Relaxed point defects in SiGeZn2Li2Ag2O8 (P21)

Each is one defect in a periodic cell, named by the atoms that it adds and removes. Nearby atoms may have rearranged, and its site needn't be the most stable one. Unless it was free, the lattice is the bulk crystal's, which may come from another functional.

One Ag vacancy (Ag39Ge20Li40O160Si20Zn40, charge -1), relaxed in r2SCAN:
319
Lattice="6.8824 10.6944 -10.4431 6.8824 -10.6944 -10.4431 -6.7993 0 -15.6702" pbc="T T T"
Ag 6.887 1.048 -33.803
O 7.017 -1.278 -33.148
Si 7.006 -1.034 -31.521
Ag 3.603 -1.09 -31.445
O 6.957 0.585 -31.253
Li 5.226 1.742 -31.137
O 5.706 -1.778 -30.857
O 3.588 -4.044 -30.682
O 4.87 1.835 -29.223
Ge 3.566 -4.299 -28.916
Li 5.308 -1.702 -28.916
O 3.512 -0.719 -28.786
O 3.52 -6.059 -28.669
O 3.525 4.64 -28.668
Ag 6.869 1.021 -28.589
Li 1.718 -7.045 -28.515
Ge 3.458 1.037 -28.52
Li 1.731 3.651 -28.53
Zn 5.232 3.655 -28.532
O 2.156 -3.504 -28.209
O 4.992 -3.508 -28.222
O 2.171 7.185 -28.239
O 7.002 -1.286 -27.924
O 3.44 1.295 -26.756
O 1.326 -7.115 -26.588
O 1.33 3.575 -26.589
O 5.563 3.583 -26.581
Li 1.772 -3.637 -26.273
Zn 5.303 -3.626 -26.265
Si 6.988 -1.038 -26.298
Li 1.817 7.077 -26.324
Ag 3.576 -1.108 -26.203
O 0.085 0.596 -26.061
O 0.094 -10.11 -26.038
Ag 3.421 -6.441 -25.991
O 6.94 0.583 -26.035
Ag 3.432 4.251 -26.007
Zn 1.693 -8.941 -25.929
Si 0.034 -6.355 -25.898
Zn 1.702 1.726 -25.948
Li 5.202 1.721 -25.91
Zn 8.557 1.718 -25.939
Si 0.029 4.314 -25.926
Si 6.876 4.302 -25.917
O 1.444 -1.744 -25.651
O 5.689 -1.778 -25.634
O 8.302 -1.757 -25.631
O 1.453 8.933 -25.635
O 3.57 -4.056 -25.47
O 3.572 6.643 -25.466
O 0.03 -6.626 -24.298
O 0.016 4.07 -24.299
O 6.861 4.052 -24.291
O 2.026 -8.835 -23.983
O 2.026 1.847 -24.002
O 4.843 1.819 -23.999
O 8.877 1.836 -23.989
Ge 3.51 -4.304 -23.698
Zn 1.728 -1.797 -23.696
Li 5.272 -1.714 -23.696
Zn 8.626 -1.684 -23.683
Ge 3.554 6.391 -23.702
Zn 1.778 9.009 -23.686
Ag 6.983 -4.322 -23.63
O 3.459 -0.74 -23.562
O 10.347 -0.711 -23.556
Ag 0.145 6.369 -23.631
O 3.514 -6.069 -23.446
Ag 0.002 1.013 -23.382
Ag 6.85 1.015 -23.367
O 3.505 4.634 -23.438
Zn -1.584 -6.97 -23.323
Li 1.668 -6.971 -23.302
Ge 3.425 1.016 -23.302
Ge 10.301 1.048 -23.291
Li 1.707 3.644 -23.302
Zn 5.211 3.635 -23.316
Li 8.561 3.647 -23.299
Zn -1.628 3.655 -23.313
O -1.828 -3.534 -23.059
O 2.09 -3.559 -23.014
O 4.958 -3.522 -23.011
O 8.99 -3.506 -23.002
O -1.877 7.193 -23.003
O 2.142 7.191 -22.996
O 4.97 7.19 -23.003
O 6.979 -1.29 -22.703
O 0.132 -1.24 -22.71
O 3.428 -9.401 -21.523
O 3.418 1.288 -21.538
O 10.283 1.297 -21.525
O -1.293 -7.1 -21.361
O 5.553 -7.105 -21.366
O -1.303 3.59 -21.366
O 1.309 3.569 -21.363
O 5.549 3.582 -21.368
O 8.163 3.566 -21.364
O 1.315 -7.129 -21.347
Li 1.735 -3.658 -21.151
Zn -1.5 -3.645 -21.16
Zn 5.281 -3.628 -21.068
Li 8.64 -3.617 -21.087
Si 0.117 -1.034 -21.083
Si 6.969 -1.04 -21.077
Zn -1.557 7.076 -21.051
Li 1.79 7.076 -21.085
Zn 5.299 7.068 -21.056
O 6.91 -4.762 -20.956
Ag -3.266 -1.132 -21.021
Ag 3.558 -1.139 -21.03
Ag 10.42 -1.092 -20.992
O 0.057 5.931 -20.961
O 6.907 5.925 -20.965
O 0.074 -4.77 -20.862
Ag 3.415 -6.427 -20.802
O 0.063 0.585 -20.792
O 6.926 0.582 -20.816
Ag 3.415 4.238 -20.78
Zn 1.686 -8.964 -20.716
Si 0.015 -6.391 -20.675
Si 6.863 -6.384 -20.698
Li -1.661 1.724 -20.689
Zn 1.68 1.715 -20.73
Li 5.185 1.719 -20.698
Zn 8.544 1.727 -20.717
Si 0.008 4.309 -20.699
Si 6.861 4.304 -20.702
O -1.174 -1.795 -20.429
O 1.429 -1.758 -20.419
O 5.67 -1.783 -20.414
O 8.284 -1.758 -20.411
O 1.434 8.936 -20.412
O -3.258 -4.042 -20.27
O 3.547 -4.049 -20.244
O 3.558 6.639 -20.247
O 0.007 -6.686 -19.054
O 6.855 -6.635 -19.073
O -0.003 4.062 -19.073
O 6.849 4.059 -19.075
O 2.018 -8.865 -18.766
O 4.847 -8.857 -18.776
O -2.013 1.844 -18.776
O 2.011 1.843 -18.779
O 4.839 1.836 -18.783
O 8.86 1.842 -18.769
O 11.697 1.87 -18.765
Ge -3.293 -4.298 -18.508
Ge 3.533 -4.303 -18.48
Li -1.568 -1.713 -18.496
Zn 1.753 -1.704 -18.479
Li 5.271 -1.707 -18.478
Zn 8.617 -1.68 -18.462
Li 12.126 -1.691 -18.471
Ge 3.541 6.387 -18.483
Zn 1.762 9.005 -18.465
Ag 0.137 -4.339 -18.42
Ag 6.978 -4.328 -18.409
Ag 0.13 6.363 -18.403
Ag 6.994 6.364 -18.41
O -3.368 -0.712 -18.339
O 3.473 -0.719 -18.34
O 10.331 -0.699 -18.338
O 3.486 9.974 -18.332
O 3.489 -6.061 -18.211
Ag -0.014 1.01 -18.152
O 3.49 4.63 -18.219
Ge 3.437 -9.657 -18.07
Li 1.697 -7.057 -18.073
Zn 5.206 -7.035 -18.094
Ge -3.425 1.044 -18.071
Ge 3.424 1.038 -18.081
Ag 6.838 1.015 -18.149
Ge 10.29 1.062 -18.071
Li 1.689 3.643 -18.083
Zn -1.649 3.657 -18.084
Zn 5.208 3.65 -18.093
Li 8.55 3.655 -18.082
O -1.888 -3.506 -17.779
O 2.13 -3.505 -17.76
O 4.954 -3.511 -17.778
O 8.976 -3.5 -17.774
O 2.131 7.188 -17.776
O 4.963 7.181 -17.787
O 0.116 -1.287 -17.484
O 6.967 -1.287 -17.482
O 3.416 -9.403 -16.304
O -3.45 1.296 -16.306
O 3.407 1.296 -16.316
O 10.259 1.296 -16.303
O 1.298 -7.132 -16.133
O 5.534 -7.104 -16.148
O 8.146 -7.127 -16.144
O -1.317 3.591 -16.14
O 1.295 3.566 -16.146
O 5.533 3.593 -16.144
O 8.145 3.569 -16.142
Li 1.776 -3.62 -15.855
Li 8.623 -3.618 -15.859
Si 0.102 -1.041 -15.859
Si 6.956 -1.038 -15.856
Li 1.775 7.077 -15.864
Zn -1.571 -3.629 -15.839
Zn 5.28 -3.626 -15.827
Ag -3.295 -1.095 -15.78
Ag 3.551 -1.107 -15.786
Zn 5.288 7.074 -15.839
Ag 3.556 9.592 -15.771
O 0.043 -4.771 -15.734
O 6.896 -4.765 -15.738
O 0.048 5.932 -15.742
O 6.898 5.932 -15.738
O 0.05 0.581 -15.596
O 6.907 0.585 -15.599
Ag 3.396 4.247 -15.559
Ag 10.254 4.268 -15.581
Li 5.181 -8.962 -15.466
Ag 3.401 -6.437 -15.548
Si 6.846 -6.386 -15.477
Li -1.683 1.732 -15.466
Zn 1.665 1.717 -15.507
Li 5.174 1.728 -15.476
Zn 8.523 1.729 -15.497
Si -0.003 4.311 -15.478
Si 6.846 4.311 -15.478
O -1.196 -1.784 -15.192
O 1.414 -1.756 -15.189
O 5.655 -1.778 -15.193
O 8.268 -1.757 -15.191
O 5.662 8.916 -15.194
O 3.543 -4.043 -15.01
O 3.546 6.647 -15.027
O 6.834 -6.64 -13.855
O -0.006 4.062 -13.852
O 6.834 4.064 -13.852
O 4.826 -8.847 -13.556
O -2.022 1.844 -13.552
O 1.993 1.842 -13.558
O 4.818 1.846 -13.567
O 8.843 1.842 -13.549
Li -1.594 -1.697 -13.255
Ge 3.522 6.393 -13.263
Li 5.265 8.996 -13.253
Ag 0.109 -4.338 -13.189
Ge 3.527 -4.298 -13.243
Ag 6.948 -4.346 -13.154
Zn 1.743 -1.691 -13.242
Li 5.259 -1.705 -13.249
Zn 8.594 -1.697 -13.24
Ag 6.967 6.37 -13.188
O -3.391 -0.703 -13.115
O 3.459 -0.712 -13.127
O 3.473 -6.06 -13
O 3.473 4.636 -12.998
Ag 6.821 -9.669 -12.912
Ag -0.028 1.02 -12.924
Ge 3.41 1.043 -12.858
Ag 6.815 1.024 -12.932
Li 1.676 3.645 -12.857
Zn -1.659 3.671 -12.875
Zn 5.19 3.655 -12.871
Zn 5.199 -7.03 -12.845
Ge -3.441 1.056 -12.848
O 2.1 -3.508 -12.555
O 4.939 7.189 -12.561
O 4.932 -3.494 -12.534
O 0.097 -1.282 -12.261
O 6.948 -1.27 -12.274
O 6.955 9.408 -12.257
O 3.393 1.3 -11.094
O 5.525 -7.096 -10.912
O 1.283 3.569 -10.918
O 5.516 3.596 -10.923
O 6.882 -4.759 -10.566
Li 1.765 -3.623 -10.638
Zn 5.294 -3.638 -10.558
Ag -3.313 -1.095 -10.557
Ag 3.533 -1.114 -10.558
Si 0.088 -1.037 -10.634
Si 6.933 -1.028 -10.646
Zn 5.265 7.077 -10.611
Si 6.943 9.659 -10.631
O 6.878 5.936 -10.519
O 0.039 0.585 -10.372
Ag 3.393 -6.447 -10.32
Zn 1.658 1.721 -10.277
Li 5.159 1.729 -10.252
Ag 3.383 4.249 -10.332
Li 5.171 -8.94 -10.231
Li -1.691 1.733 -10.247
O -1.211 -1.781 -9.971
O 1.399 -1.756 -9.969
O 5.631 -1.761 -9.988
O 5.641 8.917 -9.968
O 3.519 -4.054 -9.811
O 3.526 6.647 -9.799
O 1.985 1.834 -8.33
O 4.806 1.848 -8.342
Ge 3.541 -4.301 -8.039
Li 5.288 -1.766 -8.04
Li -1.598 -1.706 -8.032
Zn 1.747 -1.702 -8.022
Ge 3.505 6.395 -8.034
O 3.459 -0.721 -7.9
O 3.453 -6.064 -7.775
O 3.456 4.638 -7.771
Ag -0.04 1.013 -7.703
Ge 3.405 1.034 -7.632
Li 1.662 3.641 -7.636
O 2.104 -3.516 -7.342
O 0.094 -1.287 -7.041
O 3.379 1.29 -5.868
Li 1.766 -3.621 -5.432
Si 0.082 -1.038 -5.415
O 0.029 0.582 -5.15
Zn 1.644 1.726 -5.056
Ag 3.362 4.253 -5.102
O 1.391 -1.759 -4.748
O 1.959 1.842 -3.107
Zn 1.718 -1.692 -2.802

Li in place of one Zn atom (Ag40Ge20Li41O160Si20Zn39, charge -1), relaxed in r2SCAN:
320
Lattice="6.8824 10.6944 -10.4431 6.8824 -10.6944 -10.4431 -6.7993 0 -15.6702" pbc="T T T"
Ag 6.961 0.965 -33.975
O 7.002 -1.3 -33.143
Si 6.999 -1.032 -31.524
Ag 3.604 -1.1 -31.445
O 6.95 0.584 -31.26
Li 5.234 1.729 -31.15
O 5.699 -1.775 -30.854
O 3.587 -4.037 -30.692
O 4.873 1.842 -29.23
Ge 3.571 -4.304 -28.928
Li 5.308 -1.705 -28.92
O 3.51 -0.714 -28.783
O 3.526 -6.059 -28.687
O 3.519 4.637 -28.658
Ag 6.873 1.012 -28.605
Li 1.726 -7.067 -28.478
Ge 3.463 1.043 -28.523
Li 1.724 3.648 -28.527
Zn 5.233 3.659 -28.536
O 2.161 -3.506 -28.218
O 4.988 -3.507 -28.224
O 2.159 7.193 -28.222
O 6.997 -1.286 -27.926
O 3.445 1.294 -26.756
O 1.324 -7.108 -26.595
O 1.33 3.564 -26.589
O 5.562 3.588 -26.587
Li 1.81 -3.642 -26.305
Zn 5.306 -3.639 -26.277
Si 6.985 -1.04 -26.3
Li 1.804 7.099 -26.311
Ag 3.585 -1.108 -26.226
Ag 3.39 -6.587 -25.968
O 0.095 0.582 -26.041
O 6.936 0.582 -26.037
Ag 3.428 4.259 -26.003
Li 1.704 -8.943 -25.924
Si 0.048 -6.386 -25.928
Zn 1.707 1.724 -25.945
Li 5.207 1.73 -25.912
Zn 8.554 1.721 -25.941
Si 0.028 4.305 -25.925
Si 6.873 4.311 -25.923
O 1.452 -1.764 -25.639
O 5.686 -1.785 -25.639
O 8.298 -1.757 -25.633
O 1.429 8.935 -25.629
O 3.579 -4.074 -25.47
O 3.567 6.644 -25.468
O 0.006 -6.608 -24.292
O 0.016 4.058 -24.299
O 6.866 4.061 -24.295
O 2.048 -8.828 -24.005
O 2.028 1.843 -23.996
O 4.857 1.845 -23.998
O 8.881 1.837 -23.993
Ge 3.558 -4.315 -23.708
Zn 1.78 -1.702 -23.691
Li 5.29 -1.706 -23.701
Zn 8.629 -1.686 -23.685
Ge 3.549 6.397 -23.703
Zn 1.771 9.026 -23.697
Ag 0.154 -4.336 -23.636
Ag 6.988 -4.332 -23.63
O 3.494 -0.711 -23.562
O 10.344 -0.715 -23.558
Ag 0.148 6.37 -23.638
O 3.515 -6.062 -23.407
Ag 0.003 1.016 -23.372
Ag 6.858 1.02 -23.369
O 3.501 4.637 -23.44
Li 1.7 -7.074 -23.328
Zn -1.619 -7.048 -23.318
Ge 3.445 1.045 -23.294
Ge 10.304 1.043 -23.294
Li 1.704 3.648 -23.3
Li 8.561 3.642 -23.301
Zn -1.63 3.654 -23.313
Zn 5.218 3.666 -23.314
O -1.879 -3.504 -23.003
O 2.151 -3.508 -22.997
O 4.972 -3.506 -23.006
O 8.987 -3.507 -23.001
O -1.881 7.178 -23.006
O 2.14 7.197 -22.999
O 4.971 7.188 -23.005
O 0.137 -1.287 -22.708
O 6.98 -1.284 -22.705
O 3.435 -9.401 -21.525
O 3.424 1.298 -21.529
O 10.282 1.297 -21.53
O -1.304 -7.098 -21.363
O 1.307 -7.121 -21.36
O 5.556 -7.109 -21.362
O -1.299 3.591 -21.37
O 1.31 3.569 -21.361
O 5.548 3.589 -21.365
O 8.161 3.568 -21.363
Zn -1.555 -3.619 -21.055
Li 1.793 -3.621 -21.088
Zn 5.295 -3.631 -21.061
Li 8.642 -3.62 -21.087
Si 0.124 -1.039 -21.081
Si 6.972 -1.039 -21.078
Zn -1.555 7.078 -21.056
Li 1.788 7.085 -21.09
Zn 5.292 7.072 -21.057
O 0.059 -4.758 -20.953
O 6.914 -4.767 -20.957
Ag -3.29 -1.085 -20.979
Ag 3.569 -1.103 -21.001
Ag 10.433 -1.096 -20.993
O 0.058 5.933 -20.963
O 6.907 5.929 -20.96
Zn 1.683 -8.979 -20.753
Ag 3.415 -6.456 -20.787
O 0.074 0.583 -20.824
O 6.926 0.583 -20.815
Ag 3.411 4.249 -20.782
Si 0.01 -6.382 -20.698
Si 6.864 -6.389 -20.697
Li -1.665 1.73 -20.692
Zn 1.681 1.727 -20.717
Li 5.192 1.728 -20.691
Zn 8.549 1.724 -20.721
Si 0.008 4.312 -20.698
Si 6.861 4.307 -20.7
O -1.173 -1.778 -20.414
O 1.437 -1.757 -20.413
O 5.672 -1.782 -20.415
O 8.285 -1.758 -20.415
O 1.43 8.941 -20.414
O -3.292 -4.053 -20.248
O 3.558 -4.048 -20.241
O 3.553 6.641 -20.247
O -0.003 -6.632 -19.07
O 6.853 -6.634 -19.07
O -0.003 4.066 -19.073
O 6.851 4.058 -19.073
O 2.011 -8.856 -18.786
O 4.844 -8.856 -18.778
O 2.005 1.836 -18.769
O 4.839 1.837 -18.778
O 8.865 1.836 -18.771
O 11.702 1.829 -18.763
O -2.013 1.85 -18.797
Ge -3.315 -4.298 -18.482
Ge 3.538 -4.305 -18.478
Li -1.588 -1.688 -18.474
Zn 1.753 -1.693 -18.463
Li 5.275 -1.704 -18.477
Zn 8.615 -1.692 -18.468
Li 12.124 -1.71 -18.475
Ge 3.536 6.39 -18.481
Zn 1.757 9.007 -18.473
Ag 0.127 -4.331 -18.408
Ag 6.974 -4.334 -18.406
O -3.372 -0.697 -18.374
Ag 0.126 6.361 -18.407
Ag 6.982 6.363 -18.406
O 3.475 -0.717 -18.337
O 10.327 -0.72 -18.327
O 3.477 9.979 -18.333
O 3.49 -6.062 -18.213
Ag 6.842 1.017 -18.152
O 3.487 4.631 -18.219
Ge 3.426 -9.65 -18.079
Li 1.69 -7.054 -18.085
Zn 5.208 -7.041 -18.087
Ag -0.038 1.023 -18.146
Ge 3.425 1.04 -18.074
Ge 10.286 1.039 -18.071
Zn -1.655 3.646 -18.078
Li 1.683 3.644 -18.08
Li 8.544 3.641 -18.079
Zn 5.205 3.655 -18.092
Ge -3.414 1.058 -18.037
O -1.894 -3.502 -17.786
O 2.125 -3.508 -17.772
O 4.954 -3.506 -17.777
O 8.972 -3.509 -17.776
O 2.125 7.19 -17.777
O 4.956 7.183 -17.782
O 0.112 -1.286 -17.481
O 6.966 -1.286 -17.484
O 3.409 -9.395 -16.313
O -3.406 1.303 -16.297
O 3.407 1.294 -16.309
O 10.259 1.293 -16.305
O 1.291 -7.127 -16.143
O 5.53 -7.108 -16.141
O 8.139 -7.135 -16.141
O -1.317 3.604 -16.134
O 1.296 3.568 -16.141
O 5.531 3.587 -16.144
O 8.143 3.568 -16.142
Li 1.769 -3.618 -15.861
Li 8.623 -3.62 -15.863
Si 0.098 -1.038 -15.854
Si 6.953 -1.038 -15.858
Li 1.775 7.079 -15.866
Zn -1.584 -3.603 -15.837
Zn 5.282 -3.628 -15.828
Ag 3.544 -1.105 -15.775
Zn 5.281 7.075 -15.833
Ag 3.553 9.602 -15.773
O 0.033 -4.761 -15.739
O 6.894 -4.765 -15.741
Ag -3.328 -0.978 -15.719
O 0.053 5.935 -15.737
O 6.891 5.929 -15.74
Ag 3.398 -6.452 -15.551
O 0.059 0.582 -15.595
O 6.906 0.585 -15.596
Ag 3.396 4.245 -15.56
Ag 10.247 4.252 -15.553
Li 5.184 -8.972 -15.458
Si 6.844 -6.388 -15.476
Li -1.693 1.72 -15.466
Zn 1.662 1.723 -15.502
Li 5.174 1.727 -15.471
Zn 8.524 1.726 -15.503
Si -0.003 4.313 -15.473
Si 6.843 4.309 -15.477
O -1.205 -1.772 -15.191
O 1.411 -1.759 -15.185
O 5.652 -1.777 -15.194
O 8.263 -1.757 -15.19
O 5.648 8.913 -15.19
O 3.538 -4.046 -15.022
O 3.538 6.639 -15.028
O 6.831 -6.629 -13.853
O 6.832 4.061 -13.851
O -0.011 4.065 -13.847
O 4.833 -8.859 -13.556
O 1.999 1.841 -13.554
O 4.827 1.837 -13.56
O 8.843 1.841 -13.551
O -2.001 1.82 -13.538
Ge 3.521 -4.305 -13.257
Li 5.259 -1.705 -13.254
Ge 3.516 6.386 -13.263
Ag 0.11 -4.328 -13.191
Ag 6.963 -4.35 -13.162
Li -1.599 -1.692 -13.25
Zn 1.74 -1.693 -13.24
Zn 8.596 -1.7 -13.243
Ag 6.966 6.376 -13.183
Li 5.262 8.992 -13.249
O -3.388 -0.713 -13.083
O 3.46 -0.716 -13.117
O 3.475 -6.063 -13.003
O 3.468 4.628 -13
Ag -0.017 1.005 -12.922
Ge 3.414 1.041 -12.854
Ag 6.823 1.013 -12.925
Ge -3.455 1.059 -12.86
Zn -1.663 3.637 -12.873
Li 1.672 3.642 -12.856
Zn 5.188 3.655 -12.871
Ag 6.857 -9.607 -12.779
Zn 5.202 -7.048 -12.849
O 2.107 -3.51 -12.551
O 4.934 -3.503 -12.557
O 4.933 7.178 -12.563
O 6.95 -1.286 -12.26
O 6.935 9.366 -12.256
O 0.099 -1.296 -12.248
O 3.394 1.295 -11.09
O 5.506 -7.086 -10.909
O 1.283 3.564 -10.917
O 5.518 3.582 -10.925
Li 1.757 -3.62 -10.638
Zn 5.262 -3.63 -10.603
Ag -3.313 -1.084 -10.565
Ag 3.531 -1.103 -10.55
Si 0.089 -1.045 -10.622
Si 6.94 -1.041 -10.633
Zn 5.264 7.069 -10.613
Si 6.916 9.665 -10.633
O 6.864 -4.749 -10.503
O 6.878 5.923 -10.519
O 6.839 -10.12 -10.403
O 0.041 0.576 -10.361
Ag 3.388 -6.453 -10.33
Li -1.692 1.724 -10.251
Zn 1.652 1.718 -10.278
Ag 3.385 4.243 -10.333
Li 5.198 -8.976 -10.247
Li 5.159 1.724 -10.247
O -1.21 -1.787 -9.959
O 1.402 -1.763 -9.956
O 5.638 -1.775 -9.97
O 5.627 8.887 -9.962
O 3.517 -4.047 -9.794
O 3.519 6.63 -9.801
O 1.977 1.838 -8.333
O 4.806 1.839 -8.338
Ge 3.504 -4.307 -8.03
Li -1.606 -1.702 -8.024
Zn 1.732 -1.692 -8.007
Li 5.244 -1.704 -8.03
Ge 3.501 6.382 -8.036
O 3.448 -0.715 -7.894
O 3.454 -6.063 -7.765
O 3.45 4.625 -7.77
Ag -0.043 1.013 -7.685
Ge 3.393 1.043 -7.631
Li 1.655 3.638 -7.629
O 2.091 -3.511 -7.323
O 0.085 -1.289 -7.03
O 3.374 1.303 -5.871
Li 1.741 -3.614 -5.41
Si 0.073 -1.039 -5.401
O 0.023 0.58 -5.143
Ag 3.357 4.243 -5.094
Zn 1.64 1.717 -5.025
O 1.377 -1.764 -4.731
O 1.975 1.847 -3.105
Zn 1.713 -1.657 -2.769
